Relaxed structures: Pm-3m PrHg(110) on Cmcm Pd3S(001)

2 cells of PrHg(110) on 2 of Pd3S(001), with [1-10] along [010]; the film is strained by −0.9% and −3.7% in the plane and +3.0% along its normal. The learned potential PET-MAD placed the film on the substrate, for up to three pairs of terminations. DFT then relaxed up to 6 Å on each side of the interface, with the rest of the substrate held and the rest of the film rigid, and the same atoms of each slab alone.

The interface (10 Hg, 24 Pd, 10 Pr and 8 S atoms), relaxed in r2SCAN+rVV10:
52
Lattice="-3.1518 4.3332 0 -5.9574 -4.3332 0 0 0 38.4" pbc="T T F"
S -6.879 -3.064 6.934
S -5.477 1.27 6.934
Pd -4.539 -2.44 7.189
Pd -6.786 -0.762 7.192
Pd -2.232 -0.762 7.192
Pd -3.136 1.893 7.189
Pd -9.085 -0.026 8.604
Pd -4.53 -0.026 8.604
Pd -5.893 -1.982 10.177
S -8.117 -1.354 10.198
S -3.563 -1.354 10.198
Pd -6.807 0.668 10.177
Pd -2.252 0.668 10.177
Pd -4.49 2.351 10.177
Pd -4.555 0 11.749
Pd 0 0 11.749
Pd -4.658 -2.414 13.282
Pd -6.889 -0.689 13.296
Pd -2.312 -0.636 13.333
S -1.015 1.34 13.338
S -5.519 1.354 13.301
Pd -3.235 2.046 13.404
Pd -4.597 -0.149 14.82
Pd -0.319 0.168 15.155
Pd -6.882 0.665 15.755
Pd -2.694 1.296 16.047
S -4.376 -1.655 16.515
Pd -2.125 -1.456 16.882
S -2.972 3.34 17.115
Pd -6.582 -1.707 17.244
Pd -4.725 0.339 17.736
Pd -2.082 0.659 18.634
Pr -7.42 0.887 18.702
Pr -4.014 2.605 19.701
Hg -6.698 -2.006 20.235
Hg -3.999 -0.576 20.249
Hg -8.169 -0.543 22.47
Hg -5.215 1.502 22.548
Pr -2.1 0.521 22.585
Pr -5.073 -1.704 22.843
Hg -6.671 -2.718 25.472
Hg -3.692 -0.552 25.472
Pr -6.758 0.532 25.472
Pr -3.779 2.698 25.472
Pr -5.173 -1.642 28.215
Pr -2.195 0.525 28.215
Hg -8.234 -0.554 28.58
Hg -5.255 1.612 28.58
Hg -6.658 -2.736 30.986
Hg -3.679 -0.569 30.986
Pr -6.741 0.515 31.317
Pr -3.763 2.682 31.317

The strained slab of Pm-3m PrHg(110) alone (10 Hg and 10 Pr atoms), relaxed in r2SCAN+rVV10:
20
Lattice="-3.1518 4.3332 0 -5.9574 -4.3332 0 0 0 25.6" pbc="T T F"
Hg -6.658 -2.882 7.334
Hg -3.679 -0.716 7.334
Pr -6.743 0.366 7.292
Pr -3.765 2.533 7.292
Hg -8.235 -0.712 9.928
Hg -5.257 1.455 9.928
Pr -5.17 -1.795 10.036
Pr -2.192 0.371 10.036
Hg -6.664 -2.873 12.789
Hg -3.686 -0.706 12.789
Pr -6.751 0.377 12.789
Pr -3.772 2.544 12.789
Pr -5.167 -1.796 15.532
Pr -2.188 0.371 15.532
Hg -8.227 -0.709 15.897
Hg -5.248 1.458 15.897
Hg -6.651 -2.89 18.303
Hg -3.673 -0.724 18.303
Pr -6.735 0.361 18.634
Pr -3.756 2.527 18.634

The interface (10 Hg, 24 Pd, 10 Pr and 8 S atoms), relaxed in r2SCAN+rVV10:
52
Lattice="-3.1518 4.3332 0 -5.9574 -4.3332 0 0 0 38.4" pbc="T T F"
Pd -9.017 -0.121 6.755
Pd -4.462 -0.121 6.755
S -6.92 -3.004 8.071
S -5.518 1.329 8.071
Pd -4.571 -2.413 8.218
Pd -6.805 -0.725 8.219
Pd -2.25 -0.725 8.219
Pd -3.168 1.92 8.218
Pd -9.099 -0.01 9.724
Pd -4.544 -0.01 9.724
Pd -5.89 -1.984 11.293
S -8.114 -1.361 11.3
S -3.559 -1.361 11.3
Pd -6.807 0.662 11.292
Pd -2.253 0.662 11.292
Pd -4.487 2.35 11.293
Pd -4.555 0 12.854
Pd 0 0 12.854
Pd -4.637 -2.329 14.429
Pd -6.844 -0.629 14.417
Pd -2.315 -0.64 14.429
S -5.539 1.353 14.45
S -0.994 1.365 14.394
Pd -3.252 1.984 14.415
Pd -0.007 0.007 15.948
Pd -4.558 0.003 16.042
S -2.145 2.946 17.449
Pd -5.848 -2.047 17.572
S -3.551 -1.384 17.642
Pd -2.213 0.598 17.574
Pd -6.807 0.591 17.668
Pd -4.426 2.324 17.668
Pr -4.672 0.158 19.702
Pr -1.74 2.39 20.054
Hg -4.695 -3.08 20.266
Hg -1.585 -0.818 20.266
Pr -3.145 -1.944 22.817
Hg -6.15 -0.81 22.813
Hg -3.3 1.264 22.812
Pr -0.178 0.238 22.889
Hg -4.667 -2.987 25.623
Hg -1.688 -0.82 25.623
Pr -4.753 0.263 25.623
Pr -1.774 2.43 25.623
Pr -3.169 -1.91 28.365
Pr -0.19 0.256 28.365
Hg -6.229 -0.823 28.731
Hg -3.251 1.343 28.731
Hg -4.654 -3.004 31.137
Hg -1.675 -0.838 31.137
Pr -4.737 0.246 31.468
Pr -1.758 2.413 31.468
